Relaxed point defects in Ti9C2N4 (P-3c1)

Each is one defect in a periodic cell, named by the atoms that it adds and removes. Nearby atoms may have rearranged, and its site needn't be the most stable one. Unless it was free, the lattice is the bulk crystal's, which may come from another functional.

Ga in place of one Ti atom (C12GaN24Ti53), relaxed in r2SCAN:
90
Lattice="-7.8164 -4.5128 0 7.8164 -4.5128 0 0 0 14.5261" pbc="T T T"
N -2.595 -7.514 0.106
N 2.616 -7.513 0.106
N 0.008 -2.997 0.108
Ti 0.858 -7.447 1.216
Ti -1.661 -6.031 1.216
Ti 3.551 -6.034 1.215
Ti -4.389 -4.556 1.217
Ti 0.821 -4.555 1.217
Ti 6.032 -4.556 1.218
Ti -1.749 -2.931 1.217
Ti 3.464 -2.931 1.217
Ti 0.946 -1.515 1.217
C -7.812 -4.51 2.307
C -2.599 -4.504 2.301
C 2.607 -4.51 2.301
N -5.209 -6.011 2.519
N 0.004 -6.013 2.52
N -2.6 -1.503 2.52
Ti -0.844 -7.555 3.624
Ti -3.448 -5.985 3.619
Ti 1.757 -5.985 3.63
Ti -6.118 -4.514 3.639
Ti -0.906 -4.513 3.632
Ti 4.299 -4.513 3.622
Ti -3.446 -3.042 3.636
Ti 1.757 -3.038 3.634
Ti -0.848 -1.466 3.637
N -5.201 -3.017 4.744
N -0.006 -3.009 4.746
N 5.204 -3.005 4.717
C -0.008 -9.016 4.98
C -2.603 -4.528 4.958
C 2.602 -4.522 4.954
Ti 0.953 -7.492 6.036
Ti -1.752 -6.106 6.028
Ti 3.449 -6.097 6.036
Ti 0.815 -4.462 6.033
Ti 5.981 -4.497 6.003
Ti 3.514 -2.98 6.01
Ti -4.381 -4.472 6.059
Ti -1.672 -3.003 6.056
Ti 0.844 -1.575 6.052
N -0.004 -6.085 7.166
N -2.6 -1.51 7.161
N 2.611 -1.519 7.156
N 5.2 -3.082 7.299
N 2.577 -7.532 7.385
N -0.008 -3.042 7.373
Ti -3.523 -6.058 8.472
Ti 1.644 -6.05 8.486
Ti -6.014 -4.59 8.484
Ti -0.824 -4.627 8.483
Ti 4.37 -4.577 8.478
Ti 1.747 -2.952 8.476
Ti -3.462 -2.941 8.481
Ti -0.912 -1.533 8.476
Ga -1.047 -7.444 8.649
C -0.016 -8.977 9.514
C -2.592 -4.515 9.569
C 2.604 -4.524 9.569
N 0.06 -5.946 9.84
N -2.596 -1.498 9.775
N 2.613 -1.508 9.778
Ti 0.869 -7.539 10.913
Ti -1.728 -5.959 10.913
Ti 3.474 -5.97 10.901
Ti -4.295 -4.508 10.885
Ti 0.941 -4.477 10.926
Ti 6.133 -4.499 10.884
Ti -1.753 -3.025 10.902
Ti 3.465 -3.037 10.891
Ti 0.858 -1.466 10.91
N -2.596 -7.504 12.001
N 2.615 -7.51 12.005
N 0.011 -2.988 12.009
C 0.009 -9.015 12.216
C -2.6 -4.5 12.226
C 2.634 -4.502 12.235
Ti -0.924 -7.487 13.31
Ti -3.44 -6.076 13.31
Ti 1.765 -6.074 13.317
Ti -6.019 -4.451 13.312
Ti -0.803 -4.451 13.314
Ti 4.418 -4.448 13.303
Ti -3.533 -2.977 13.304
Ti 1.681 -2.973 13.314
Ti -0.842 -1.563 13.308
N -5.198 -6.006 14.419
N 0.01 -6.008 14.423
N 5.22 -6.008 14.42

Ga in place of one C atom (C11GaN24Ti54), relaxed in r2SCAN:
90
Lattice="-7.8164 -4.5128 0 7.8164 -4.5128 0 0 0 14.5261" pbc="T T T"
N -2.615 -7.482 0.07
N -5.17 -3.015 0.07
N -0.023 -3.037 0.069
Ti 1.005 -7.187 1.155
Ti -1.651 -6.041 1.232
Ti 3.505 -6.012 1.205
Ti -4.403 -4.57 1.232
Ti 5.727 -4.562 1.154
Ti 0.86 -4.538 1.205
Ti 3.459 -2.984 1.205
Ti -1.754 -2.923 1.232
Ti 1.092 -1.785 1.155
Ga -7.814 -4.511 2.133
C -2.603 -4.511 2.288
C 2.608 -4.511 2.334
N 0.015 -5.953 2.537
N 5.154 -6.037 2.537
N 2.657 -1.544 2.537
Ti 1.774 -5.975 3.643
Ti 4.293 -4.502 3.643
Ti 1.758 -3.057 3.643
Ti -3.432 -5.977 3.651
Ti -0.919 -4.496 3.652
Ti -3.458 -3.06 3.652
Ti -0.876 -7.406 3.76
Ti -5.974 -4.559 3.759
Ti -0.959 -1.568 3.76
N 2.618 -7.497 4.774
N 0.018 -3.026 4.774
N 5.19 -3.01 4.774
C -7.814 -4.511 4.893
C -2.603 -4.511 4.989
C 2.608 -4.511 4.969
Ti 0.938 -7.509 6.065
Ti -1.752 -6.079 6.074
Ti 3.464 -6.081 6.065
Ti -4.386 -4.463 6.074
Ti 0.821 -4.468 6.065
Ti 6.039 -4.459 6.065
Ti -1.67 -2.991 6.074
Ti 3.54 -2.985 6.064
Ti 0.847 -1.566 6.065
N -5.207 -6.013 7.171
N 0 -6.016 7.171
N -2.601 -1.505 7.171
N -2.604 -7.521 7.383
N 2.608 -7.518 7.383
N 0.005 -3.008 7.383
Ti -0.846 -7.451 8.484
Ti -3.541 -6.041 8.492
Ti 1.671 -6.038 8.484
Ti -6.027 -4.563 8.484
Ti -0.809 -4.559 8.492
Ti 4.399 -4.56 8.484
Ti -3.458 -2.934 8.492
Ti 1.755 -2.936 8.484
Ti -0.936 -1.52 8.484
C -7.814 -4.511 9.575
C -2.603 -4.511 9.561
C 2.608 -4.511 9.56
N -5.211 -6.014 9.786
N 0.003 -6.019 9.786
N -2.6 -1.501 9.786
Ti 0.847 -7.555 10.896
Ti -1.754 -5.982 10.887
Ti 3.455 -5.988 10.877
Ti -4.3 -4.511 10.887
Ti 0.906 -4.507 10.877
Ti 6.125 -4.515 10.896
Ti -1.754 -3.041 10.887
Ti 3.463 -3.04 10.878
Ti 0.853 -1.464 10.896
N -2.598 -7.52 11.991
N -5.21 -3.011 11.991
N 0 -3.003 11.991
C -7.814 -4.511 12.246
C -2.603 -4.511 12.21
C 2.608 -4.512 12.184
Ti -0.943 -7.494 13.301
Ti -3.459 -6.085 13.292
Ti 1.765 -6.07 13.27
Ti -6.016 -4.458 13.301
Ti -0.811 -4.466 13.291
Ti 4.38 -4.463 13.271
Ti -3.538 -2.983 13.292
Ti 1.68 -3.001 13.271
Ti -0.85 -1.583 13.301
N -5.171 -6.014 14.395
N -0.017 -5.984 14.395
N -2.62 -1.536 14.395

Ga in place of one N atom (C12GaN23Ti54), relaxed in r2SCAN:
90
Lattice="-7.8164 -4.5128 0 7.8164 -4.5128 0 0 0 14.5261" pbc="T T T"
N -2.6 -7.517 0.108
N 2.605 -7.519 0.108
N 0.004 -3.011 0.108
Ti 0.859 -7.442 1.225
Ti -1.661 -6.044 1.225
Ti 3.546 -6.038 1.211
Ti -4.388 -4.56 1.199
Ti 0.81 -4.561 1.225
Ti 6.028 -4.56 1.211
Ti -1.75 -2.936 1.211
Ti 3.458 -2.941 1.199
Ti 0.938 -1.52 1.199
C -0.001 -9.022 2.288
C -2.599 -4.509 2.288
C 2.608 -4.516 2.288
N -5.208 -6.016 2.484
N -2.603 -1.503 2.506
N 0.003 -6.016 2.556
Ti -0.852 -7.568 3.624
Ti -3.468 -5.979 3.589
Ti 1.774 -5.98 3.623
Ti -6.11 -4.527 3.589
Ti -0.914 -4.5 3.623
Ti 4.317 -4.503 3.603
Ti -3.464 -3.036 3.603
Ti 1.769 -3.028 3.589
Ti -0.844 -1.482 3.603
N -5.178 -3.01 4.716
N -0.01 -2.979 4.716
N 5.195 -3.032 4.716
C -2.613 -4.455 4.905
C 2.662 -4.531 4.904
C -0.041 -0.035 4.904
Ti 1.105 -7.821 6.02
Ti -2.111 -6.068 6.019
Ti -4.378 -4.52 6.031
Ti 1.015 -4.158 6.02
Ti 3.488 -2.969 6.032
Ti 0.899 -1.531 6.032
Ti 3.443 -6.103 6.051
Ti 6.023 -4.439 6.051
Ti -1.642 -2.992 6.051
Ga 0.003 -6.015 6.884
N -2.603 -1.503 7.134
N -5.208 -6.015 7.189
N -5.132 -3.069 7.39
N 5.122 -3.042 7.39
N 0.018 -2.909 7.39
Ti -3.553 -6.03 8.496
Ti -6.023 -4.575 8.496
Ti 4.373 -4.59 8.494
Ti -3.417 -2.943 8.494
Ti 1.768 -2.929 8.496
Ti -0.948 -1.487 8.494
Ti -0.956 -7.534 8.598
Ti 1.797 -6.086 8.598
Ti -0.833 -4.426 8.598
C -2.627 -4.522 9.607
C 2.612 -4.485 9.607
C 0.024 -0.014 9.607
N 0.003 -6.015 9.748
N -5.208 -6.016 9.797
N -2.603 -1.503 9.806
Ti 0.841 -7.55 10.923
Ti -1.746 -5.974 10.923
Ti 3.462 -5.985 10.918
Ti -4.308 -4.508 10.92
Ti 0.913 -4.522 10.923
Ti 6.116 -4.513 10.918
Ti -1.753 -3.035 10.918
Ti 3.464 -3.035 10.92
Ti 0.853 -1.477 10.92
N -2.599 -7.52 12.021
N 2.607 -7.517 12.021
N 0.001 -3.009 12.021
C -2.605 -4.51 12.239
C 2.61 -4.51 12.239
C 0.003 -0.001 12.239
Ti -0.936 -7.497 13.319
Ti -3.455 -6.085 13.316
Ti 1.755 -6.088 13.318
Ti -6.025 -4.462 13.316
Ti -0.811 -4.462 13.318
Ti 4.396 -4.459 13.321
Ti -3.541 -2.989 13.321
Ti 1.671 -2.987 13.316
Ti -0.846 -1.573 13.322
N -5.208 -6.016 14.414
N 0.003 -6.016 14.435
N -2.603 -1.503 14.418
